Relaxed structures: Zr5Zn2C3

In Zr5Zn2C3, every Zn atom was replaced by Al, In or Sn. Each began in the structure of Zr5Zn2C3, and the atoms and the lattice relaxed within its symmetry.

Zr5Al2C3 (R-3m), relaxed in r2SCAN:
{"group": "R-3m", "cell": {"a": 3.329, "c": 51.781}, "sites": [["Al", "6c", 0, 0, 0.0964], ["C", "3b", 0, 0, 0.5], ["C", "6c", 0, 0, 0.3607], ["Zr", "3a", 0, 0, 0], ["Zr", "6c", 0, 0, 0.1911], ["Zr", "6c", 0, 0, 0.2831]]}

Zr5Al2C3 (R-3m), relaxed in HSE06:
{"group": "R-3m", "cell": {"a": 3.317, "c": 51.652}, "sites": [["Al", "6c", 0, 0, 0.0964], ["C", "3b", 0, 0, 0.5], ["C", "6c", 0, 0, 0.3606], ["Zr", "3a", 0, 0, 0], ["Zr", "6c", 0, 0, 0.191], ["Zr", "6c", 0, 0, 0.2833]]}

Zr5In2C3 (R-3m), relaxed in PBEsol:
{"group": "R-3m", "cell": {"a": 3.332, "c": 52.728}, "sites": [["C", "3b", 0, 0, 0.5], ["C", "6c", 0, 0, 0.3599], ["In", "6c", 0, 0, 0.096], ["Zr", "3a", 0, 0, 0], ["Zr", "6c", 0, 0, 0.19], ["Zr", "6c", 0, 0, 0.285]]}

Zr5In2C3 (R-3m), relaxed in HSE06:
{"group": "R-3m", "cell": {"a": 3.348, "c": 53.09}, "sites": [["C", "3b", 0, 0, 0.5], ["C", "6c", 0, 0, 0.3599], ["In", "6c", 0, 0, 0.0959], ["Zr", "3a", 0, 0, 0], ["Zr", "6c", 0, 0, 0.1899], ["Zr", "6c", 0, 0, 0.2852]]}

Zr5Sn2C3 (R-3m), relaxed in PBEsol:
{"group": "R-3m", "cell": {"a": 3.34, "c": 51.654}, "sites": [["C", "3b", 0, 0, 0.5], ["C", "6c", 0, 0, 0.3602], ["Sn", "6c", 0, 0, 0.096], ["Zr", "3a", 0, 0, 0], ["Zr", "6c", 0, 0, 0.1906], ["Zr", "6c", 0, 0, 0.2839]]}

Zr5Sn2C3 (R-3m), relaxed in HSE06:
{"group": "R-3m", "cell": {"a": 3.357, "c": 51.836}, "sites": [["C", "3b", 0, 0, 0.5], ["C", "6c", 0, 0, 0.3602], ["Sn", "6c", 0, 0, 0.096], ["Zr", "3a", 0, 0, 0], ["Zr", "6c", 0, 0, 0.1905], ["Zr", "6c", 0, 0, 0.284]]}

Zr5Sn2C3 (R-3m), held on the lattice of Zr5Zn2C3, relaxed in r2SCAN:
{"group": "R-3m", "cell": {"a": 3.325, "c": 51.165}, "sites": [["C", "3b", 0, 0, 0.5], ["C", "6c", 0, 0, 0.3604], ["Sn", "6c", 0, 0, 0.0962], ["Zr", "3a", 0, 0, 0], ["Zr", "6c", 0, 0, 0.1909], ["Zr", "6c", 0, 0, 0.2834]]}

Zr5Sn2C3 (R-3m), held on the lattice of Zr5Zn2C3, relaxed in PBEsol:
{"group": "R-3m", "cell": {"a": 3.293, "c": 50.744}, "sites": [["C", "3b", 0, 0, 0.5], ["C", "6c", 0, 0, 0.3603], ["Sn", "6c", 0, 0, 0.0962], ["Zr", "3a", 0, 0, 0], ["Zr", "6c", 0, 0, 0.1909], ["Zr", "6c", 0, 0, 0.2833]]}

Zr5Sn2C3 (R-3m), held on the lattice of Zr5Zn2C3, relaxed in HSE06:
{"group": "R-3m", "cell": {"a": 3.313, "c": 51.691}, "sites": [["C", "3b", 0, 0, 0.5], ["C", "6c", 0, 0, 0.3603], ["Sn", "6c", 0, 0, 0.0961], ["Zr", "3a", 0, 0, 0], ["Zr", "6c", 0, 0, 0.1906], ["Zr", "6c", 0, 0, 0.2837]]}
